Relaxed structures: P6/mmm NbB2(0001) on Pm-3m PbTiO3(100)

9 cells of NbB2(0001) on 5 of PbTiO3(100), with [1-100] along [011]; the film is strained by +3.6% and −0.4% in the plane and −1.0% along its normal. The learned potential PET-MAD placed the film on the substrate, for up to three pairs of terminations. DFT then relaxed up to 6 Å on each side of the interface, with the rest of the substrate held and the rest of the film rigid, and the same atoms of each slab alone.

The interface (72 B, 36 Nb, 75 O, 25 Pb and 25 Ti atoms), relaxed in r2SCAN+rVV10:
233
Lattice="3.9296 3.9296 0 -11.7887 7.8592 0 0 0 44.8" pbc="T T F"
O -2.101 1.958 6.754
O 1.829 1.958 6.754
Pb -3.491 3.977 6.768
Pb 0.438 3.977 6.768
O -6.03 5.887 6.754
O -2.101 5.888 6.754
Pb -11.351 7.907 6.768
Pb -7.421 7.907 6.768
Pb -3.491 7.907 6.768
O -6.03 9.817 6.754
Ti -1.837 1.986 8.628
O -2.087 3.921 8.637
O 1.842 3.921 8.637
Ti -5.766 5.916 8.628
Ti -1.836 5.916 8.628
O -9.947 7.851 8.637
O -6.017 7.851 8.637
O -2.087 7.851 8.637
Ti -9.696 9.846 8.628
Ti -5.766 9.846 8.628
O -0.039 1.934 8.675
O -7.899 5.864 8.675
O -3.969 5.864 8.675
O -0.039 5.864 8.675
O -7.899 9.793 8.675
O -2.051 1.951 10.65
O 1.879 1.951 10.65
Pb -3.72 3.962 10.683
Pb 0.21 3.962 10.683
O -5.98 5.88 10.65
O -2.051 5.88 10.65
Pb -11.579 7.891 10.683
Pb -7.649 7.891 10.683
Pb -3.72 7.891 10.683
O -5.981 9.81 10.65
Ti -1.965 1.965 12.611
O 0 1.965 12.611
Ti 1.965 1.965 12.611
O -5.894 3.93 12.611
O -1.965 3.93 12.611
O 1.965 3.93 12.611
O -7.859 5.894 12.611
Ti -5.894 5.894 12.611
O -3.93 5.894 12.611
Ti -1.965 5.894 12.611
O 0 5.894 12.611
O -9.824 7.859 12.611
O -5.894 7.859 12.611
O -7.859 9.824 12.611
Ti -5.894 9.824 12.611
Pb 0 0 14.576
O -1.965 1.965 14.576
O 1.965 1.965 14.576
Pb -3.93 3.93 14.576
Pb 0 3.93 14.576
O -5.894 5.894 14.576
O -1.965 5.894 14.576
Pb -7.859 7.859 14.576
Pb -3.93 7.859 14.576
O -5.894 9.824 14.576
Ti -1.965 1.965 16.541
O 0 1.965 16.541
Ti 1.965 1.965 16.541
O -5.894 3.93 16.541
O -1.965 3.93 16.541
O 1.965 3.93 16.541
O -7.859 5.894 16.541
Ti -5.894 5.894 16.541
O -3.93 5.894 16.541
Ti -1.965 5.894 16.541
O 0 5.894 16.541
O -9.824 7.859 16.541
O -5.894 7.859 16.541
O -7.859 9.824 16.541
Ti -5.894 9.824 16.541
Pb 0 0 18.505
O -1.965 1.965 18.505
O 1.965 1.965 18.505
Pb -3.93 3.93 18.505
Pb 0 3.93 18.505
O -5.894 5.894 18.505
O -1.965 5.894 18.505
Pb -7.859 7.859 18.505
Pb -3.93 7.859 18.505
O -5.894 9.824 18.505
Ti -1.972 1.995 20.437
Ti 1.964 1.973 20.442
Ti -1.992 5.929 20.441
Ti -5.919 9.82 20.447
O -0.004 1.919 20.508
O -5.81 3.909 20.479
O -1.955 3.929 20.528
O 1.946 3.911 20.523
O -7.843 5.812 20.494
Ti -5.917 5.941 20.452
O -3.905 5.881 20.539
O 0.016 5.861 20.494
O -9.774 7.843 20.481
O -5.915 7.838 20.506
O -7.85 9.849 20.506
Pb -0.044 0.089 22.312
Pb -4.051 4.001 22.287
Pb -0.005 4.057 22.3
Pb -8.055 7.906 22.43
O -9.819 9.709 22.448
O -1.988 1.918 22.454
O -5.905 5.728 22.463
O -1.811 5.95 22.513
Pb -3.959 8.085 22.455
O -5.807 9.84 22.454
Ti -1.905 1.989 24.365
Ti 1.913 2.059 24.39
Ti -2.042 5.853 24.414
Ti -5.912 6.033 24.395
Ti -6.036 9.878 24.404
O 1.663 3.96 24.509
O -6.121 7.911 24.534
O -7.946 10.133 24.537
O 0.017 1.655 24.558
O -1.839 3.913 24.577
O -7.779 5.59 24.559
O -3.944 5.898 24.556
O -9.481 7.785 24.576
O 0.082 5.934 24.996
O -1.924 7.769 24.958
Nb 1.18 4.626 26.602
Nb -7.08 5.05 26.604
Nb 0.282 1.614 26.683
Nb -1.854 3.797 26.72
Nb -4.024 5.937 26.714
Nb -0.953 6.842 26.686
Nb -9.281 7.331 26.69
Nb -6.176 8.103 26.69
Nb -8.327 10.296 26.691
B -1.43 2.003 28.207
B -3.128 2.472 28.2
B 1.641 2.885 28.189
B -0.1 3.34 28.189
B -3.589 4.208 28.214
B 2.96 4.202 28.173
B -5.325 4.665 28.199
B -0.543 5.062 28.2
B -2.264 5.536 28.227
B -5.792 6.368 28.206
B -7.517 6.832 28.175
B -2.739 7.251 28.2
B -11.013 7.712 28.194
B -4.457 7.7 28.19
B -7.941 8.57 28.194
B -9.692 9.037 28.204
B -4.902 9.443 28.181
B -6.615 9.898 28.207
Nb 0.339 1.588 29.872
Nb -1.844 3.769 29.882
Nb 1.215 4.642 29.863
Nb -7.082 5.077 29.859
Nb -4.03 5.952 29.88
Nb -0.963 6.829 29.85
Nb -9.259 7.266 29.878
Nb -6.205 8.137 29.875
Nb -8.39 10.324 29.878
B -1.409 2.022 31.502
B -3.147 2.465 31.503
B 1.648 2.895 31.502
B -0.091 3.338 31.503
B -3.592 4.205 31.502
B 2.965 4.211 31.503
B -5.33 4.648 31.503
B -0.535 5.078 31.502
B -2.274 5.521 31.503
B -5.775 6.388 31.502
B -7.514 6.831 31.503
B -2.719 7.261 31.502
B -11.014 7.698 31.502
B -4.457 7.704 31.503
B -7.958 8.571 31.502
B -9.697 9.014 31.503
B -4.902 9.444 31.502
B -6.64 9.887 31.503
Nb 0.342 1.588 33.145
Nb -1.841 3.772 33.145
Nb 1.215 4.645 33.145
Nb -7.081 5.081 33.145
Nb -4.024 5.955 33.145
Nb -0.968 6.828 33.145
Nb -9.264 7.264 33.145
Nb -6.207 8.138 33.145
Nb -8.39 10.321 33.145
B -1.409 2.019 34.788
B -3.149 2.463 34.788
B 1.647 2.892 34.788
B -0.092 3.336 34.788
B -3.592 4.202 34.788
B 2.964 4.21 34.788
B -5.332 4.646 34.788
B -0.536 5.076 34.788
B -2.275 5.519 34.788
B -5.775 6.385 34.788
B -7.515 6.829 34.788
B -2.719 7.259 34.788
B -11.015 7.695 34.788
B -4.458 7.703 34.788
B -7.958 8.569 34.788
B -9.698 9.012 34.788
B -4.902 9.442 34.788
B -6.642 9.886 34.788
Nb 0.34 1.584 36.446
Nb -1.843 3.767 36.446
Nb 1.213 4.64 36.446
Nb -7.082 5.077 36.446
Nb -4.026 5.95 36.446
Nb -0.97 6.824 36.446
Nb -9.265 7.26 36.446
Nb -6.209 8.133 36.446
Nb -8.392 10.317 36.446
B -1.413 2.014 38.055
B -3.145 2.466 38.054
B 1.643 2.887 38.055
B -0.088 3.339 38.054
B -3.596 4.197 38.055
B 2.968 4.212 38.054
B -5.328 4.649 38.054
B -0.54 5.07 38.055
B -2.271 5.522 38.054
B -5.78 6.38 38.055
B -7.511 6.832 38.054
B -2.723 7.253 38.055
B -11.019 7.69 38.055
B -4.455 7.705 38.054
B -7.963 8.563 38.055
B -9.694 9.015 38.054
B -4.906 9.436 38.055
B -6.638 9.888 38.054

The strained slab of P6/mmm NbB2(0001) alone (72 B and 36 Nb atoms), relaxed in r2SCAN+rVV10:
108
Lattice="3.9296 3.9296 0 -11.7887 7.8592 0 0 0 25.6" pbc="T T F"
Nb 0.348 1.586 7.152
Nb -1.835 3.769 7.152
Nb 1.221 4.643 7.152
Nb -7.074 5.079 7.152
Nb -4.018 5.953 7.152
Nb -0.962 6.826 7.152
Nb -9.258 7.263 7.152
Nb -6.201 8.136 7.152
Nb -8.384 10.319 7.152
B -1.406 2.016 8.611
B -3.137 2.467 8.611
B 1.65 2.889 8.611
B -0.081 3.34 8.611
B -3.589 4.199 8.611
B 2.975 4.213 8.611
B -5.321 4.65 8.611
B -0.533 5.072 8.611
B -2.264 5.523 8.611
B -5.772 6.382 8.611
B -7.504 6.833 8.611
B -2.716 7.255 8.611
B -11.012 7.692 8.611
B -4.447 7.706 8.611
B -7.955 8.565 8.611
B -9.687 9.016 8.611
B -4.899 9.438 8.611
B -6.63 9.89 8.611
Nb 0.348 1.587 10.28
Nb -1.835 3.77 10.28
Nb 1.221 4.643 10.28
Nb -7.074 5.08 10.28
Nb -4.018 5.953 10.28
Nb -0.962 6.826 10.28
Nb -9.258 7.263 10.28
Nb -6.201 8.136 10.28
Nb -8.384 10.319 10.28
B -1.402 2.02 11.924
B -3.141 2.463 11.924
B 1.654 2.893 11.924
B -0.085 3.336 11.924
B -3.585 4.203 11.924
B 2.972 4.209 11.924
B -5.324 4.646 11.924
B -0.529 5.076 11.924
B -2.268 5.519 11.924
B -5.769 6.386 11.924
B -7.507 6.829 11.924
B -2.712 7.259 11.924
B -11.008 7.696 11.924
B -4.451 7.702 11.924
B -7.952 8.569 11.924
B -9.69 9.012 11.924
B -4.895 9.443 11.924
B -6.634 9.885 11.924
Nb 0.348 1.586 13.566
Nb -1.835 3.77 13.566
Nb 1.221 4.643 13.566
Nb -7.074 5.08 13.566
Nb -4.018 5.953 13.566
Nb -0.962 6.826 13.566
Nb -9.258 7.263 13.566
Nb -6.201 8.136 13.566
Nb -8.384 10.319 13.566
B -1.403 2.017 15.21
B -3.142 2.461 15.209
B 1.654 2.891 15.21
B -0.086 3.334 15.209
B -3.586 4.2 15.21
B 2.97 4.208 15.209
B -5.325 4.644 15.209
B -0.53 5.074 15.21
B -2.269 5.518 15.209
B -5.769 6.384 15.21
B -7.508 6.827 15.209
B -2.713 7.257 15.21
B -11.008 7.693 15.21
B -4.452 7.701 15.209
B -7.952 8.567 15.21
B -9.692 9.011 15.209
B -4.896 9.44 15.21
B -6.635 9.884 15.209
Nb 0.346 1.582 16.868
Nb -1.837 3.765 16.868
Nb 1.22 4.639 16.868
Nb -7.076 5.075 16.868
Nb -4.02 5.949 16.868
Nb -0.963 6.822 16.868
Nb -9.259 7.258 16.868
Nb -6.203 8.132 16.868
Nb -8.386 10.315 16.868
B -1.407 2.012 18.477
B -3.138 2.464 18.475
B 1.649 2.885 18.477
B -0.082 3.337 18.475
B -3.59 4.195 18.477
B 2.974 4.21 18.475
B -5.321 4.647 18.475
B -0.534 5.068 18.477
B -2.265 5.52 18.475
B -5.773 6.378 18.477
B -7.505 6.83 18.475
B -2.717 7.251 18.477
B -11.013 7.688 18.477
B -4.448 7.703 18.475
B -7.956 8.561 18.477
B -9.688 9.013 18.475
B -4.9 9.434 18.477
B -6.631 9.886 18.475

The interface (72 B, 36 Nb, 75 O, 25 Pb and 25 Ti atoms), relaxed in r2SCAN+rVV10:
233
Lattice="3.9296 3.9296 0 -11.7887 7.8592 0 0 0 44.8" pbc="T T F"
O 0.057 2.022 6.673
O -5.832 3.98 6.677
O -1.902 3.98 6.677
O 2.028 3.98 6.677
O -7.802 5.951 6.673
O -3.872 5.951 6.673
O 0.057 5.951 6.673
O -9.761 7.91 6.677
O -5.832 7.91 6.677
O -7.802 9.881 6.673
Ti -2.044 1.895 6.817
Ti 1.885 1.895 6.817
Ti -5.974 5.824 6.817
Ti -2.044 5.824 6.817
Ti -5.974 9.754 6.817
Pb -4.052 3.828 8.508
Pb -0.122 3.829 8.508
Pb 3.807 3.828 8.508
Pb -7.982 7.758 8.508
Pb -4.052 7.758 8.508
O -1.912 2.011 8.641
O -5.841 5.941 8.641
O -1.912 5.941 8.641
O -9.771 9.871 8.641
O -5.841 9.871 8.641
O 0.043 2.012 10.639
O -5.838 3.965 10.641
O -1.908 3.965 10.641
O 2.021 3.965 10.641
O -7.817 5.941 10.639
O -3.887 5.941 10.639
O 0.042 5.941 10.639
O -9.768 7.894 10.641
O -5.838 7.894 10.641
O -7.817 9.871 10.639
Ti -2.035 1.903 10.662
Ti 1.895 1.903 10.662
Ti -5.965 5.833 10.662
Ti -2.035 5.833 10.662
Ti -5.965 9.762 10.662
Pb 0 0 12.582
O -1.965 1.965 12.582
O 1.965 1.965 12.582
Pb -3.93 3.93 12.582
Pb 0 3.93 12.582
O -5.894 5.894 12.582
O -1.965 5.894 12.582
Pb -7.859 7.859 12.582
Pb -3.93 7.859 12.582
O -5.894 9.824 12.582
Ti -1.965 1.965 14.547
O 0 1.965 14.547
Ti 1.965 1.965 14.547
O -5.894 3.93 14.547
O -1.965 3.93 14.547
O 1.965 3.93 14.547
O -7.859 5.894 14.547
Ti -5.894 5.894 14.547
O -3.93 5.894 14.547
Ti -1.965 5.894 14.547
O 0 5.894 14.547
O -9.824 7.859 14.547
O -5.894 7.859 14.547
O -7.859 9.824 14.547
Ti -5.894 9.824 14.547
Pb 0 0 16.512
O -1.965 1.965 16.512
O 1.965 1.965 16.512
Pb -3.93 3.93 16.512
Pb 0 3.93 16.512
O -5.894 5.894 16.512
O -1.965 5.894 16.512
Pb -7.859 7.859 16.512
Pb -3.93 7.859 16.512
O -5.894 9.824 16.512
Ti -1.965 1.965 18.476
O 0 1.965 18.476
Ti 1.965 1.965 18.476
O -5.894 3.93 18.476
O -1.965 3.93 18.476
O 1.965 3.93 18.476
O -7.859 5.894 18.476
Ti -5.894 5.894 18.476
O -3.93 5.894 18.476
Ti -1.965 5.894 18.476
O 0 5.894 18.476
O -9.824 7.859 18.476
O -5.894 7.859 18.476
O -7.859 9.824 18.476
Ti -5.894 9.824 18.476
Pb -3.948 7.836 20.27
Pb -3.848 3.746 20.389
Pb -8.043 7.94 20.388
O -1.911 1.994 20.46
O 1.995 2.019 20.461
Pb -0.038 3.789 20.454
Pb 3.79 3.888 20.455
O -5.904 5.885 20.451
O -2.028 6.002 20.471
O -5.79 9.763 20.472
Ti -5.936 5.853 22.225
O -1.925 3.981 22.284
O 0.003 5.958 22.252
O -9.76 7.863 22.255
O -7.808 9.867 22.292
Ti -1.961 5.832 22.405
Ti -5.955 9.825 22.405
Ti -2.034 1.886 22.486
Ti 1.887 1.893 22.488
O 0.021 1.973 22.471
O 1.972 3.951 22.472
O -5.966 3.98 22.587
O -7.811 5.826 22.588
O -3.977 5.945 22.59
O -5.847 7.814 22.593
Pb -4.016 7.767 24.051
Pb -4 3.788 24.286
Pb -8 7.789 24.285
O -2.172 2.337 24.392
Pb -0.314 3.865 24.377
O -1.704 5.807 24.43
O -9.457 9.614 24.396
O -5.981 10.089 24.437
Pb -7.928 11.476 24.375
O -6.294 5.494 25.59
Nb -1.607 5.813 26.686
Nb -5.98 10.186 26.681
Nb -2.404 2.736 26.788
Nb -9.055 9.388 26.786
Nb -4.696 5.02 26.869
Nb -6.773 7.094 26.87
Nb -3.683 8.108 26.854
Nb -0.271 0.634 26.971
Nb 0.632 3.661 26.971
B -4.187 3.223 28.283
B -1.16 4.119 28.327
B -2.854 4.538 28.306
B 0.163 5.443 28.317
B -8.147 5.873 28.317
B -3.304 6.278 28.3
B -8.569 7.604 28.282
B -1.989 7.573 28.317
B -10.278 8.024 28.318
B -5.513 8.488 28.298
B -7.252 8.936 28.306
B -7.672 10.631 28.327
B 1.059 1.908 28.381
B -0.702 2.389 28.382
B 2.387 3.229 28.382
B 1.906 4.991 28.383
B -6.381 5.41 28.431
B -5.051 6.74 28.363
Nb -0.254 0.618 30.021
Nb -2.447 2.802 30.017
Nb 0.618 3.679 30.021
Nb -4.619 4.979 29.999
Nb -1.568 5.864 29.998
Nb -6.812 7.172 30
Nb -3.753 8.037 29.992
Nb -8.989 9.344 30.017
Nb -5.928 10.221 29.998
B 1.048 1.924 31.643
B -0.691 2.367 31.643
B -4.192 3.234 31.643
B 2.365 3.24 31.643
B -1.135 4.107 31.643
B -2.874 4.55 31.643
B 1.921 4.98 31.643
B -6.375 5.417 31.643
B 0.182 5.423 31.643
B -8.114 5.859 31.643
B -3.318 6.29 31.643
B -5.057 6.733 31.643
B -8.558 7.6 31.643
B -2.001 7.606 31.643
B -10.297 8.043 31.643
B -5.502 8.473 31.643
B -7.24 8.916 31.643
B -7.685 10.656 31.643
Nb -0.258 0.617 33.285
Nb -2.441 2.8 33.285
Nb 0.615 3.673 33.285
Nb -4.624 4.983 33.285
Nb -1.568 5.856 33.285
Nb -6.807 7.166 33.285
Nb -3.751 8.04 33.285
Nb -8.99 9.349 33.285
Nb -5.934 10.223 33.285
B 1.047 1.921 34.929
B -0.692 2.365 34.928
B -4.192 3.231 34.929
B 2.364 3.238 34.928
B -1.136 4.104 34.929
B -2.875 4.548 34.928
B 1.921 4.977 34.929
B -6.375 5.414 34.929
B 0.181 5.421 34.928
B -8.115 5.858 34.928
B -3.319 6.287 34.929
B -5.058 6.731 34.928
B -8.558 7.597 34.929
B -2.002 7.604 34.928
B -10.298 8.041 34.928
B -5.502 8.47 34.929
B -7.242 8.914 34.928
B -7.685 10.653 34.929
Nb -0.26 0.613 36.587
Nb -2.443 2.796 36.587
Nb 0.614 3.669 36.587
Nb -4.626 4.979 36.587
Nb -1.569 5.852 36.587
Nb -6.809 7.162 36.587
Nb -3.753 8.035 36.587
Nb -8.992 9.345 36.587
Nb -5.936 10.219 36.587
B 1.043 1.915 38.196
B -0.688 2.367 38.194
B -4.196 3.225 38.196
B 2.368 3.241 38.194
B -1.14 4.099 38.196
B -2.871 4.551 38.194
B 1.916 4.972 38.196
B -6.379 5.409 38.196
B 0.185 5.424 38.194
B -8.111 5.86 38.194
B -3.323 6.282 38.196
B -5.054 6.734 38.194
B -8.563 7.592 38.196
B -1.998 7.607 38.194
B -10.294 8.043 38.194
B -5.506 8.465 38.196
B -7.237 8.917 38.194
B -7.689 10.648 38.196
